Relaxed structures from a DFT study of an N vacancy near the interface of Si3N4 on the polar faces of Al0.25Ga0.75N

They can include metastable forms and reference structures, such as a clean host or a free molecule. Learned potentials proposed many of the starting structures, and made any amorphous part.

A periodic cell (Al20Ga55H21N145Si50, charge +3), relaxed in r2SCAN:
291
Lattice="11.4786 0 0 -0.4415 11.4701 0 -0.3003 -0.2072 23.7841" pbc="T T T"
H 7.401 10.359 0.024
N 10.185 1.214 0.46
N 0 6.645 0.601
N 9.168 4.419 0.702
N 6.971 1.979 0.756
N 3.812 2.744 0.828
N 0.742 3.551 0.807
N 6.064 5.04 0.809
N 2.144 8.947 0.849
N 10.574 9.699 0.833
N 1.644 0.453 0.916
N 3.088 5.846 0.902
N 8.302 7.383 0.926
N 5.245 8.078 0.912
N 4.375 11.179 0.909
N 7.498 10.441 1.023
Ga 8.724 2.518 1.264
Al 0.405 1.706 1.353
Ga 5.678 3.196 1.432
Ga 10.942 4.881 1.438
Ga 1.791 7.093 1.394
Ga 10.125 7.892 1.386
Al 0.852 10.225 1.424
Al 9.277 10.982 1.352
Ga 3.33 0.955 1.503
Ga 2.568 4.148 1.465
Ga 7.824 5.59 1.474
Al 4.742 6.304 1.47
Ga 3.912 9.36 1.513
Ga 6.638 0.314 1.562
Ga 6.99 8.65 1.559
N 0.36 1.777 3.261
N 8.784 2.53 3.251
N 10.965 4.858 3.33
N 10.101 7.865 3.318
N 0.868 10.107 3.325
N 9.24 10.957 3.252
N 6.557 0.228 3.448
N 3.488 0.983 3.416
N 5.665 3.33 3.368
N 2.576 4.084 3.399
N 7.824 5.564 3.38
N 4.815 6.351 3.376
N 1.737 7.136 3.373
N 3.905 9.349 3.426
N 6.953 8.633 3.457
Al 3.038 5.853 3.95
Ga 1.677 0.467 3.952
Ga 10.103 1.264 3.957
Ga 7.006 2.045 3.99
Ga 3.9 2.784 4.014
Ga 0.808 3.534 3.982
Ga 9.201 4.302 3.97
Al 6.083 5.077 3.985
Ga -0.03 6.627 4.007
Ga 8.331 7.358 4
Al 5.219 8.099 4.027
Al 2.141 8.882 4.006
Ga 10.562 9.67 3.955
Ga 7.482 10.436 4.017
Ga 4.347 11.165 4.061
N 1.695 0.475 5.906
N 10.103 1.243 5.9
N 6.996 1.976 5.932
N 3.9 2.768 5.942
N 0.78 3.555 5.927
N 9.256 4.309 5.908
N 6.109 5.056 5.862
N 3.001 5.857 5.859
N -0.026 6.571 5.948
N 8.339 7.37 5.924
N 5.198 8.143 5.899
N 2.17 8.868 5.901
N 10.546 9.665 5.895
N 7.435 10.462 5.948
N 4.375 11.144 5.998
Al 6.556 0.223 6.546
Ga 8.773 2.512 6.533
Ga 2.572 4.066 6.534
Al 10.986 4.814 6.528
Ga 7.877 5.567 6.506
Ga 4.78 6.333 6.523
Al 1.724 7.111 6.497
Ga 10.117 7.886 6.54
Ga 6.982 8.649 6.521
Al 3.9 9.376 6.531
Ga 3.458 0.978 6.57
Ga 0.389 1.751 6.572
Ga 5.675 3.277 6.55
Ga 0.84 10.157 6.562
Ga 9.224 10.93 6.557
N 6.546 0.219 8.444
N 10.995 4.796 8.423
N 7.835 5.558 8.438
N 1.731 7.104 8.381
N 3.932 9.334 8.416
N 3.43 1.006 8.527
N 0.426 1.705 8.54
N 8.768 2.506 8.468
N 5.643 3.289 8.5
N 2.619 4.011 8.488
N 4.837 6.321 8.477
N 10.11 7.918 8.479
N 6.954 8.626 8.457
N 0.857 10.2 8.531
N 9.223 10.923 8.502
Ga 9.202 4.316 9.031
Al 6.117 5.039 9.048
Ga -0.034 6.611 9.017
Ga 8.321 7.361 9.018
Al 5.232 8.094 9.028
Ga 10.096 1.24 9.114
Ga 6.992 1.999 9.095
Al 3.911 2.759 9.088
Ga 0.847 3.523 9.123
Ga 3.03 5.824 9.073
Ga 2.164 8.863 9.104
Ga 7.438 10.408 9.078
Ga 4.318 11.138 9.053
Al 1.73 0.461 9.168
Ga 10.568 9.698 9.183
N 6.139 5.002 10.941
N -0.015 6.647 10.943
N 8.349 7.375 10.933
N 5.223 8.087 10.915
N 3.923 2.755 10.988
N 9.195 4.308 10.959
N 2.975 5.842 11.02
N 7.443 10.402 11.036
N 4.27 11.049 10.998
N 1.714 0.462 11.112
N 10.082 1.292 11.061
N 7.054 1.968 11.069
N 0.824 3.497 11.128
N 2.192 8.804 11.07
N 10.57 9.757 11.206
Ga 10.967 4.869 11.488
Ga 4.792 6.274 11.533
Ga 6.481 0.151 11.572
Al 0.362 1.708 11.637
Al 8.797 2.572 11.577
Ga 5.693 3.229 11.61
Ga 7.865 5.615 11.582
Al 1.68 7.068 11.638
Ga 10.099 7.909 11.578
Ga 6.991 8.596 11.557
Al 3.939 9.266 11.591
Ga 3.512 0.972 11.664
Ga 2.621 4.054 11.715
Ga 9.136 11.018 11.735
Ga 0.955 10.112 11.838
H 0.239 1.505 13.22
H 3.933 1.186 13.318
N 6.063 -0.085 13.393
N 8.955 2.931 13.4
N 10.785 5.213 13.428
N 5.008 6.103 13.437
N 8.072 5.759 13.516
N 1.401 7.135 13.523
N 9.987 7.829 13.493
N 6.985 8.282 13.454
N 4.067 8.678 13.544
N 3.019 4.202 13.583
N 5.601 3.13 13.685
N 8.984 -0.031 13.79
H 0.001 4.549 13.793
N 1.593 9.815 13.781
H 6.575 3.331 13.931
Si 9.149 4.558 13.933
H 4.275 9.621 13.919
Si -0.212 6.852 14.026
Si 8.39 7.406 13.998
Si 5.493 7.608 14.021
H 0.448 2.644 14.08
Si 4.612 4.624 14.153
Si 5.49 1.277 14.339
Si 2.403 8.328 14.271
H 9.28 10.933 14.326
Si 8.779 1.674 14.535
Si 6.914 11.152 14.465
N 0.576 3.333 14.858
Si 2.228 3.776 14.989
N 7.191 1.355 15.093
Si 0.882 10.552 15.068
N 1.484 0.759 15.375
N 10.647 10.549 15.503
N 9.293 4.289 15.604
N 3.368 2.667 15.685
N 5.689 7.626 15.742
N 8.466 7.832 15.714
N 4.602 0.394 15.754
N 10.068 1.738 15.751
N 6.556 10.159 15.789
Si 10.649 3.316 15.885
N 4.751 4.776 15.903
N -0.374 6.744 15.867
N 2.805 7.977 15.965
Si -0.14 0.695 16.108
Si 2.993 1.11 16.129
N 2.055 5.231 16.05
H 9.103 4.995 16.305
Si 7.028 8.577 16.266
Si 0.507 5.482 16.536
Si 4.368 7.917 16.716
N 1.273 9.961 16.688
Si 4.525 3.308 16.793
Si 9.757 7.478 16.776
Si 5.207 10.82 16.751
H 6.343 1.992 16.88
Si 3.495 5.386 16.958
Si -0.371 10.075 17.109
N -0.138 4.063 17.267
Si 2.445 9.045 17.397
N 4.196 9.527 17.398
N 5.654 2.333 17.566
H 6.606 5.867 17.664
N -0.155 0.194 17.841
N 2.548 1.337 17.787
N 10.348 8.761 17.784
N 9.244 6.322 17.898
N 4.061 6.667 17.911
N 6.792 0.107 18.016
N 3.449 4.016 18.007
N 7.051 8.765 17.989
H 1.903 0.645 18.141
H 9.202 2.498 18.349
Si 7.708 5.986 18.619
Si 2.656 2.736 18.74
Si 7.326 10.363 18.703
N 9.997 2.29 18.948
Si -0.32 3.565 18.88
Si 5.923 1.281 18.984
N 1.835 8.703 19.017
Si 10.368 0.597 19.251
N 8.935 10.604 19.307
Si 10.044 9.13 19.441
N 8.466 4.719 19.54
Si 9.875 6.013 19.489
Si 6.425 8.209 19.538
N -0.161 5.164 19.594
Si 4.302 6.321 19.625
N 1.183 3.082 19.732
N 4.881 -0.048 19.823
N 3.679 2.388 20.047
N 5.399 4.948 20.019
N 7.37 6.952 20.082
N 4.823 7.967 20.063
N 6.536 9.82 20.149
N 6.373 2.542 20.184
N 9.839 7.611 20.184
Si 1.524 10.066 20.159
N 2.633 6.111 20.31
N 2.091 0.3 20.366
Si 7.127 4.118 20.405
N -0.163 9.852 20.362
Si 3.705 0.798 20.625
Si 4.867 3.418 20.596
Si 1.264 4.979 20.559
Si 2.103 7.776 20.607
Si 4.618 9.727 20.604
N 10.94 0.892 21.017
Si 1.059 1.541 20.953
H -0.537 10.59 20.966
N 2.82 9.364 21.194
Si 8.58 7.41 21.337
H 0.149 8.352 21.602
N 0.721 7.514 21.727
Si 7.19 10.134 21.727
N 8.297 0.312 22
N 7.297 4.32 22.129
N 0.719 4.908 22.182
N 9.528 6.014 22.169
N 8.133 8.802 22.158
N 5.393 10.149 22.22
N 3.984 0.917 22.322
N 1.644 2.363 22.332
N 10.088 3.055 22.348
N 4.496 3.637 22.267
H 7.515 0.879 22.352
Si 9.766 1.257 22.402
H 5.412 6.129 22.415
Si -0.209 6.316 22.614
Si 8.929 4.4 22.732
Si 3.376 2.453 22.907
Si 0.332 3.396 22.877
Si 5.721 4.755 22.863
Si 4.336 11.126 23.054
H 1.901 8.726 23.61
H 10.226 9.473 23.594
H 7.937 7.321 23.702
H 4.969 7.919 23.676

A periodic cell (Al20Ga55H21N145Si50, charge +1), relaxed in r2SCAN:
291
Lattice="11.4786 0 0 -0.4415 11.4701 0 -0.3003 -0.2072 23.7841" pbc="T T T"
H 7.343 10.411 0.003
N 10.195 1.203 0.464
N 0.019 6.627 0.623
N 9.172 4.41 0.662
N 6.979 1.968 0.766
N 3.816 2.714 0.846
N 0.746 3.527 0.829
N 6.079 5.024 0.789
N 10.577 9.684 0.824
N 1.651 0.431 0.934
N 3.096 5.825 0.933
N 8.309 7.377 0.89
N 5.248 8.056 0.902
N 2.149 8.926 0.853
N 4.391 11.147 0.895
N 7.5 10.433 1
Ga 8.736 2.515 1.234
Al 9.278 10.973 1.33
Al 0.41 1.687 1.353
Ga 5.683 3.188 1.415
Ga 10.937 4.864 1.422
Ga 7.836 5.576 1.44
Ga 1.796 7.072 1.4
Ga 10.132 7.872 1.365
Al 0.852 10.202 1.417
Ga 3.347 0.922 1.495
Ga 2.569 4.122 1.465
Al 4.758 6.28 1.456
Ga 6.998 8.638 1.525
Ga 3.919 9.341 1.504
Ga 6.638 0.303 1.555
N 8.785 2.521 3.24
N 9.236 10.944 3.237
N 0.359 1.76 3.265
N 10.962 4.844 3.322
N 10.098 7.852 3.306
N 0.865 10.088 3.323
N 6.556 0.216 3.444
N 3.491 0.963 3.414
N 5.664 3.32 3.361
N 2.575 4.066 3.403
N 7.825 5.553 3.359
N 4.822 6.338 3.369
N 1.738 7.122 3.381
N 6.953 8.622 3.433
N 3.905 9.334 3.421
Ga 1.677 0.452 3.942
Ga 10.098 1.252 3.945
Al 3.042 5.838 3.938
Ga 10.555 9.656 3.942
Ga 7.007 2.036 3.976
Ga 3.901 2.768 4.006
Ga 0.804 3.521 3.974
Ga 9.198 4.291 3.957
Al 6.087 5.064 3.972
Ga -0.034 6.612 3.997
Ga 8.328 7.346 3.982
Al 5.222 8.086 4.014
Al 2.141 8.867 4.002
Ga 7.48 10.423 4.003
Ga 4.347 11.149 4.057
N 1.689 0.466 5.899
N 10.094 1.233 5.891
N 6.988 1.967 5.923
N 3.894 2.757 5.937
N 0.773 3.545 5.92
N 9.248 4.301 5.898
N 6.104 5.045 5.852
N 2.997 5.846 5.851
N -0.034 6.561 5.94
N 8.33 7.361 5.911
N 5.193 8.134 5.888
N 2.165 8.858 5.896
N 10.536 9.656 5.884
N 7.427 10.453 5.937
N 4.369 11.134 5.994
Al 6.548 0.215 6.543
Ga 8.764 2.504 6.527
Ga 5.666 3.268 6.548
Ga 2.565 4.055 6.531
Al 10.979 4.803 6.522
Ga 7.869 5.557 6.499
Ga 4.774 6.323 6.517
Al 1.719 7.099 6.49
Ga 10.108 7.876 6.531
Ga 6.974 8.642 6.516
Al 3.894 9.368 6.528
Ga 3.451 0.969 6.571
Ga 0.38 1.742 6.567
Ga 0.831 10.148 6.555
Ga 9.214 10.921 6.553
N 6.532 0.217 8.439
N 10.984 4.787 8.413
N 7.82 5.55 8.428
N 1.722 7.095 8.372
N 3.919 9.33 8.41
N 3.418 1.001 8.524
N 0.41 1.7 8.53
N 8.753 2.501 8.459
N 5.627 3.284 8.496
N 2.605 4.004 8.483
N 4.824 6.313 8.469
N 10.097 7.912 8.467
N 6.939 8.625 8.45
N 0.842 10.192 8.516
N 9.207 10.919 8.495
Ga 9.192 4.31 9.03
Ga -0.046 6.601 9.011
Ga 8.306 7.354 9.01
Al 5.215 8.088 9.026
Ga 10.081 1.237 9.118
Ga 6.977 1.997 9.1
Al 3.894 2.754 9.103
Ga 0.835 3.515 9.133
Al 6.102 5.032 9.054
Ga 3.017 5.814 9.081
Ga 2.149 8.857 9.1
Ga 7.422 10.409 9.086
Ga 4.305 11.134 9.067
Al 1.714 0.454 9.165
Ga 10.554 9.696 9.182
N 9.181 4.306 10.948
N 6.12 4.997 10.944
N -0.031 6.639 10.927
N 8.324 7.372 10.913
N 5.197 8.08 10.906
N 3.898 2.757 10.997
N 2.958 5.837 11.023
N 7.419 10.41 11.044
N 4.255 11.047 11.005
N 1.682 0.452 11.083
N 10.057 1.295 11.059
N 7.032 1.977 11.069
N 0.81 3.489 11.13
N 2.171 8.804 11.058
N 10.548 9.758 11.191
Ga 10.955 4.863 11.508
Ga 4.772 6.267 11.55
Ga 6.966 8.594 11.546
Ga 6.454 0.165 11.593
Al 0.345 1.697 11.647
Al 8.776 2.579 11.59
Ga 5.661 3.225 11.627
Ga 7.851 5.611 11.585
Al 1.658 7.068 11.639
Ga 10.08 7.903 11.564
Al 3.916 9.264 11.589
Ga 3.467 0.965 11.709
Ga 2.601 4.053 11.764
Ga 0.933 10.113 11.841
Ga 9.119 11.023 11.753
H 0.221 1.459 13.219
H 3.708 1.131 13.288
N 6.072 0.013 13.425
N 8.923 2.953 13.4
N 10.773 5.211 13.419
N 4.997 6.104 13.449
N 9.959 7.831 13.449
N 6.952 8.284 13.429
N 8.056 5.763 13.505
N 1.375 7.153 13.501
N 4.042 8.689 13.533
N 2.977 4.253 13.629
N 5.575 3.136 13.728
N 8.991 -0.001 13.804
H -0.026 4.551 13.84
N 1.569 9.831 13.774
H 6.551 3.376 13.94
Si 9.146 4.575 13.95
H 4.243 9.625 13.926
Si -0.24 6.854 14.041
Si 8.368 7.418 13.969
Si 5.469 7.617 14.024
H 0.465 2.64 14.185
Si 4.564 4.646 14.202
Si 2.368 8.334 14.27
H 9.294 10.968 14.344
Si 5.588 1.347 14.446
Si 6.931 11.187 14.49
Si 8.818 1.724 14.573
N 0.557 3.381 14.895
Si 2.163 3.905 15.069
Si 0.882 10.597 15.062
N 7.238 1.385 15.161
N 1.503 0.797 15.368
N 10.647 10.626 15.481
N 9.278 4.329 15.615
N 3.331 2.745 15.724
N 5.661 7.651 15.738
N 8.426 7.864 15.668
N 4.617 0.461 15.767
N 10.1 1.822 15.754
N -0.409 6.812 15.779
N 6.54 10.175 15.788
N 4.707 4.819 15.946
Si 10.671 3.428 15.976
N 2.79 8.016 15.959
Si -0.124 0.771 16.104
Si 2.993 1.175 16.13
N 1.967 5.316 16.143
H 9.089 5.059 16.293
Si 7.006 8.583 16.271
Si 9.747 7.522 16.677
Si 4.348 7.921 16.729
N 1.259 9.994 16.683
Si 4.495 3.351 16.849
Si 5.196 10.838 16.763
Si 0.494 5.813 16.91
H 6.355 2.067 16.969
Si 3.418 5.41 17.001
Si -0.388 10.137 17.084
N -0.145 4.146 17.355
Si 2.425 9.068 17.393
N 4.18 9.546 17.395
N 5.613 2.35 17.62
H 6.816 6.06 17.742
N 10.297 8.836 17.73
N -0.154 0.25 17.832
N 2.555 1.344 17.796
N 9.379 6.336 17.848
N 4.028 6.688 17.929
N 6.766 0.101 18.035
N 7.071 8.767 17.983
H 1.932 0.63 18.145
N 3.412 4.036 18.062
Si 7.96 5.843 18.666
Si 7.315 10.353 18.701
Si 2.608 2.741 18.762
H 9.029 2.734 18.854
Si 11.074 3.622 18.944
Si 10.739 6.51 18.921
Si 5.883 1.256 19.016
N 9.965 2.309 18.973
N 1.85 8.717 19.026
Si 10.344 0.654 19.227
N 8.221 4.314 19.247
N 8.928 10.653 19.288
Si 10.067 9.231 19.417
Si 6.553 8.094 19.536
Si 4.305 6.283 19.628
N 4.885 -0.096 19.845
N 1.145 3.062 19.764
N -0.25 5.122 19.801
N 3.608 2.362 20.085
N 5.329 4.899 20.053
N 7.576 6.868 20.072
N 10.066 7.663 20.057
N 4.933 7.889 20.081
N 6.584 9.747 20.153
Si 1.552 10.059 20.168
N 6.255 2.438 20.278
Si 7.029 4.021 20.312
N 2.626 6.102 20.326
N -0.135 9.914 20.347
N 2.107 0.281 20.394
Si 3.714 0.767 20.641
Si 4.798 3.38 20.634
Si 1.257 4.933 20.593
Si 2.12 7.761 20.628
Si 4.698 9.663 20.599
Si 1.07 1.543 20.949
H -0.487 10.69 20.92
N 10.956 0.881 21.032
Si 8.815 7.337 21.215
N 2.874 9.326 21.199
H 0.17 8.352 21.654
Si 7.318 10.067 21.695
N 0.753 7.52 21.778
N 8.346 0.272 21.992
N 8.346 8.772 22.035
N 7.304 4.299 22.063
N 9.587 6.016 22.199
N 5.462 10.096 22.23
H 7.531 0.832 22.265
N 4.006 0.881 22.34
N 4.476 3.618 22.308
N 0.798 4.891 22.255
Si 9.798 1.247 22.385
N 1.649 2.324 22.363
N 10.114 3.044 22.355
H 5.413 6.115 22.413
Si -0.174 6.285 22.626
Si 8.94 4.405 22.661
Si 5.743 4.735 22.825
Si 3.377 2.414 22.921
Si 0.35 3.377 22.892
Si 4.364 11.065 23.028
H 1.898 8.693 23.613
H 10.212 9.448 23.584
H 7.98 7.291 23.658
H 4.965 7.898 23.665

A periodic cell (Al20Ga55H21N145Si50, charge +2, net moment 1 μB), relaxed in r2SCAN:
291
Lattice="11.4786 0 0 -0.4415 11.4701 0 -0.3003 -0.2072 23.7841" pbc="T T T"
H 7.401 10.356 0.019
N 10.181 1.212 0.46
N -0.004 6.643 0.608
N 9.161 4.417 0.703
N 6.968 1.982 0.759
N 3.807 2.741 0.827
N 0.736 3.548 0.813
N 6.059 5.039 0.808
N 2.139 8.942 0.848
N 10.57 9.696 0.832
N 1.639 0.449 0.919
N 3.085 5.843 0.91
N 8.296 7.382 0.927
N 5.241 8.075 0.911
N 4.366 11.174 0.901
N 7.494 10.44 1.019
Ga 8.723 2.516 1.26
Al 9.272 10.982 1.347
Al 0.4 1.703 1.351
Ga 5.673 3.196 1.427
Ga 10.937 4.879 1.436
Ga 1.785 7.089 1.394
Ga 10.121 7.888 1.385
Al 0.847 10.22 1.422
Ga 6.63 0.313 1.55
Ga 3.327 0.952 1.499
Ga 2.562 4.144 1.463
Ga 7.819 5.587 1.472
Al 4.74 6.301 1.469
Ga 3.907 9.357 1.51
Ga 6.986 8.65 1.555
N 8.782 2.527 3.25
N 9.237 10.954 3.248
N 0.357 1.773 3.26
N 10.962 4.855 3.33
N 10.098 7.862 3.317
N 0.865 10.102 3.324
N 6.553 0.225 3.439
N 3.486 0.98 3.412
N 5.661 3.328 3.365
N 2.573 4.08 3.398
N 7.821 5.561 3.379
N 4.814 6.348 3.375
N 1.734 7.133 3.374
N 3.902 9.346 3.423
N 6.95 8.63 3.455
Ga 1.675 0.464 3.949
Al 3.036 5.849 3.947
Ga 10.1 1.26 3.955
Ga 7.003 2.041 3.985
Ga 3.898 2.78 4.012
Ga 0.805 3.53 3.98
Ga 9.198 4.299 3.969
Al 6.081 5.074 3.983
Ga -0.033 6.623 4.007
Ga 8.328 7.356 3.999
Al 5.217 8.097 4.026
Al 2.139 8.879 4.005
Ga 10.558 9.667 3.954
Ga 7.478 10.435 4.013
Ga 4.345 11.162 4.057
N 1.694 0.47 5.902
N 10.102 1.238 5.897
N 6.994 1.971 5.926
N 3.899 2.764 5.939
N 0.779 3.55 5.923
N 9.254 4.306 5.905
N 6.108 5.052 5.859
N 3 5.853 5.856
N -0.028 6.567 5.946
N 8.337 7.367 5.922
N 5.197 8.14 5.896
N 2.169 8.864 5.898
N 10.544 9.661 5.892
N 7.433 10.459 5.944
N 4.375 11.139 5.993
Al 6.555 0.219 6.547
Ga 8.771 2.509 6.532
Ga 5.674 3.273 6.549
Ga 2.57 4.061 6.535
Al 10.986 4.809 6.529
Ga 7.875 5.563 6.507
Ga 4.779 6.329 6.524
Al 1.724 7.106 6.497
Ga 10.115 7.882 6.542
Ga 6.981 8.646 6.523
Al 3.899 9.373 6.532
Ga 3.458 0.973 6.569
Ga 0.388 1.747 6.572
Ga 0.838 10.153 6.563
Ga 9.222 10.926 6.559
N 6.546 0.215 8.442
N 10.997 4.789 8.42
N 7.835 5.553 8.435
N 1.732 7.099 8.377
N 3.932 9.329 8.414
N 3.432 0.999 8.52
N 0.426 1.699 8.535
N 8.769 2.503 8.463
N 5.644 3.285 8.495
N 2.618 4.006 8.486
N 4.838 6.316 8.474
N 10.111 7.913 8.477
N 6.955 8.624 8.457
N 0.856 10.194 8.526
N 9.222 10.918 8.5
Ga 9.205 4.312 9.036
Ga -0.033 6.604 9.02
Ga 8.322 7.356 9.023
Al 5.232 8.09 9.03
Ga 10.095 1.236 9.117
Ga 6.993 1.996 9.097
Al 3.912 2.752 9.088
Ga 0.847 3.515 9.132
Al 6.118 5.034 9.053
Ga 3.03 5.819 9.076
Ga 2.163 8.857 9.107
Ga 7.439 10.406 9.086
Ga 4.319 11.134 9.063
Al 1.732 0.454 9.168
Ga 10.568 9.693 9.19
N 6.141 4.996 10.943
N -0.013 6.637 10.938
N 8.35 7.369 10.931
N 5.224 8.082 10.913
N 3.928 2.746 10.978
N 9.199 4.304 10.957
N 2.976 5.838 11.017
N 7.445 10.402 11.043
N 4.276 11.043 11.002
N 1.716 0.451 11.095
N 10.079 1.29 11.058
N 7.057 1.968 11.066
N 0.828 3.483 11.131
N 2.192 8.798 11.067
N 10.57 9.752 11.204
Ga 10.973 4.86 11.507
Ga 4.792 6.268 11.539
Ga 6.481 0.154 11.582
Al 0.364 1.689 11.641
Al 8.798 2.572 11.586
Ga 5.689 3.221 11.612
Ga 7.869 5.609 11.594
Al 1.677 7.061 11.646
Ga 10.105 7.898 11.589
Ga 6.994 8.591 11.559
Al 3.939 9.261 11.591
Ga 3.505 0.966 11.689
Ga 2.63 4.044 11.72
Ga 9.141 11.018 11.749
Ga 0.955 10.109 11.843
H 0.233 1.412 13.209
H 3.856 1.16 13.295
N 6.087 -0.036 13.409
N 8.952 2.938 13.401
N 10.793 5.202 13.427
N 5.023 6.105 13.437
N 8.077 5.756 13.523
N 1.396 7.136 13.517
N 9.992 7.818 13.486
N 6.989 8.283 13.451
N 4.066 8.681 13.538
N 3.049 4.199 13.566
N 5.62 3.125 13.695
N 9.005 -0.016 13.802
H 0 4.53 13.816
N 1.589 9.819 13.778
H 6.599 3.338 13.918
Si 9.165 4.561 13.948
H 4.266 9.62 13.924
Si 8.399 7.407 13.999
Si 5.497 7.612 14.021
H 0.489 2.575 14.11
Si -0.214 6.831 14.066
Si 4.621 4.627 14.159
Si 2.393 8.324 14.266
H 9.304 10.947 14.339
Si 5.557 1.313 14.389
Si 6.941 11.172 14.478
Si 8.821 1.699 14.561
N 0.601 3.323 14.815
Si 2.22 3.827 14.976
N 7.232 1.369 15.132
Si 0.882 10.558 15.069
N 1.501 0.759 15.382
N 10.647 10.574 15.501
N 9.316 4.292 15.614
N 3.372 2.694 15.678
N 5.689 7.641 15.739
N 8.467 7.842 15.71
N 4.625 0.422 15.756
N 10.113 1.785 15.755
N -0.383 6.741 15.839
N 6.565 10.17 15.79
Si 10.725 3.379 15.897
N 4.764 4.79 15.908
N 2.052 5.245 16.004
N 2.807 7.994 15.957
Si -0.123 0.718 16.115
Si 3.007 1.138 16.12
H 9.153 5.021 16.298
Si 7.033 8.583 16.264
Si 9.786 7.472 16.746
Si 4.365 7.924 16.712
N 1.261 9.955 16.685
Si 4.522 3.328 16.797
Si 0.625 5.688 16.819
Si 5.211 10.827 16.752
H 6.353 2.018 16.898
Si 3.463 5.394 16.935
Si -0.382 10.081 17.103
N -0.082 4.081 17.286
Si 2.436 9.046 17.394
N 4.192 9.538 17.394
N 5.653 2.35 17.575
H 6.588 5.897 17.663
N -0.152 0.196 17.845
N 2.567 1.343 17.785
N 10.336 8.77 17.777
N 9.238 6.333 17.886
N 4.051 6.672 17.899
N 6.791 0.115 18.022
N 3.446 4.031 18.012
N 7.042 8.772 17.988
H 1.926 0.644 18.134
H 9.242 2.459 18.263
Si 7.702 6.004 18.606
Si 2.649 2.747 18.732
Si 7.323 10.367 18.704
N 9.976 2.281 18.945
Si -0.331 3.557 18.867
Si 5.92 1.291 18.985
N 1.842 8.723 19.026
Si 10.362 0.599 19.245
N 8.931 10.603 19.31
Si 10.042 9.124 19.433
N 8.442 4.732 19.528
Si 9.867 6.006 19.466
Si 6.413 8.213 19.533
Si 4.281 6.322 19.608
N 1.178 3.072 19.735
N -0.232 5.099 19.684
N 4.876 -0.043 19.824
N 3.668 2.395 20.049
N 5.386 4.955 20.024
N 7.362 6.963 20.082
N 4.809 7.97 20.055
N 6.527 9.823 20.148
N 6.364 2.549 20.192
N 9.839 7.602 20.179
Si 1.516 10.072 20.165
N 2.615 6.113 20.311
N 2.083 0.305 20.366
Si 7.112 4.132 20.396
N -0.17 9.849 20.367
Si 3.696 0.804 20.618
Si 4.857 3.423 20.595
Si 1.241 4.971 20.561
Si 2.091 7.778 20.606
Si 4.61 9.728 20.598
Si 1.053 1.556 20.942
N 10.934 0.899 21.016
H -0.55 10.591 20.963
N 2.813 9.371 21.21
Si 8.578 7.412 21.329
H 0.132 8.351 21.598
N 0.71 7.518 21.734
Si 7.186 10.134 21.722
N 8.292 0.313 21.999
N 7.29 4.327 22.126
N 0.729 4.914 22.204
N 9.515 6.024 22.194
N 8.132 8.804 22.157
N 5.386 10.143 22.219
N 3.975 0.916 22.319
H 7.506 0.885 22.329
N 1.636 2.361 22.337
N 4.49 3.637 22.271
Si 9.763 1.262 22.392
N 10.082 3.059 22.356
H 5.399 6.132 22.419
Si -0.217 6.315 22.616
Si 8.922 4.407 22.729
Si 3.368 2.452 22.903
Si 0.328 3.399 22.879
Si 5.715 4.756 22.858
Si 4.308 11.106 23.039
H 1.893 8.72 23.609
H 10.223 9.469 23.593
H 7.937 7.316 23.702
H 4.966 7.916 23.674
